Relaxed structures: AlAs0.5625Sb0.4375/GaAs0.375Sb0.625 on InP(001)

Each layer is strained to the substrate's lattice, and an alloy is one quasirandom cell.

A superlattice of the two layers (Al24As26Ga24Sb22), relaxed in r2SCAN:
96
Lattice="8.3226 0 0 0 8.3226 0 0 0 35.5707" pbc="T T T"
Al 4.042 0.002 0.667
Al 0.123 0.121 0.699
Al 0.021 4.051 0.789
Al 4.138 4.152 0.753
As 2.084 0.034 2.173
Sb 6.243 0.022 2.157
As 2.081 4.13 2.167
As 6.242 4.119 2.167
Al 2.004 6.236 3.496
Al 2.092 2.089 3.594
Al 6.348 6.135 3.615
Al 6.226 2.166 3.711
As 0.046 2.095 5.019
As 0.063 6.224 5.024
As 4.108 2.1 5.055
Sb 4.127 6.23 5.072
Al 0.095 0.006 6.409
Al 0.11 4.152 6.428
Al 4.053 0.124 6.539
Al 4.038 4.044 6.562
As 2.032 0.037 7.975
Sb 6.277 0.044 7.98
As 2.03 4.122 7.98
Sb 6.276 4.121 7.983
Al 2.066 6.227 9.321
Al 1.976 2.096 9.437
Al 6.237 6.245 9.526
Al 6.378 2.08 9.647
As 0.078 2.105 11.042
Sb 4.119 2.096 11.033
Sb 0.054 6.227 11.035
Sb 4.092 6.219 11.038
Al 0.116 0.115 12.494
Al 4.03 0.001 12.617
Al 0.028 4.055 12.577
Al 4.146 4.15 12.695
As 2.028 0.036 14.048
Sb 6.278 0.023 14.031
As 2.043 4.127 14.034
As 6.289 4.116 14.032
Al 1.966 6.234 15.363
Al 2.059 2.092 15.468
Al 6.384 6.13 15.485
Al 6.259 2.17 15.584
As 0.049 2.101 16.929
As 4.11 2.105 16.877
As 0.066 6.218 16.929
Sb 4.126 6.223 16.883
Ga 0.097 0.005 18.319
Ga 4.07 0.11 18.335
Ga 4.042 4.057 18.378
Ga 0.119 4.155 18.354
As 2.088 0.03 19.814
Sb 6.239 0.032 19.817
Sb 6.238 4.13 19.823
As 2.083 4.132 19.861
Ga 2.146 6.251 21.203
Ga 2.072 2.073 21.291
Ga 6.142 6.243 21.339
Ga 6.262 2.081 21.434
As 4.139 2.077 22.734
As 4.118 6.245 22.727
As 0.03 2.077 22.77
Sb 0.013 6.246 22.782
Ga 4.145 0.002 24.129
Ga 4.144 4.159 24.125
Ga 0.01 4.046 24.249
Ga 0.009 0.116 24.254
Sb 2.116 0.038 25.782
Sb 6.202 0.035 25.785
Sb 2.116 4.124 25.782
Sb 6.202 4.126 25.786
Ga 2.082 6.243 27.295
Ga 6.244 6.245 27.342
Ga 2.189 2.08 27.414
Ga 6.125 2.078 27.452
Sb 0.025 2.078 28.919
As 4.128 2.078 28.919
Sb 0.034 6.246 28.917
Sb 4.134 6.247 28.901
Ga 4.075 0.103 30.407
Ga 4.088 4.061 30.389
Ga 0.108 0.004 30.523
Ga 0.098 4.159 30.508
As 2.133 0.031 31.947
As 2.135 4.133 31.901
Sb 6.211 0.032 31.953
Sb 6.211 4.132 31.951
Ga 2.186 6.216 33.288
Ga 2.112 2.11 33.378
Ga 6.106 6.244 33.478
Ga 6.233 2.082 33.572
As 0.061 2.109 34.841
Sb 0.038 6.225 34.835
As 4.116 2.099 34.895
As 4.091 6.22 34.892
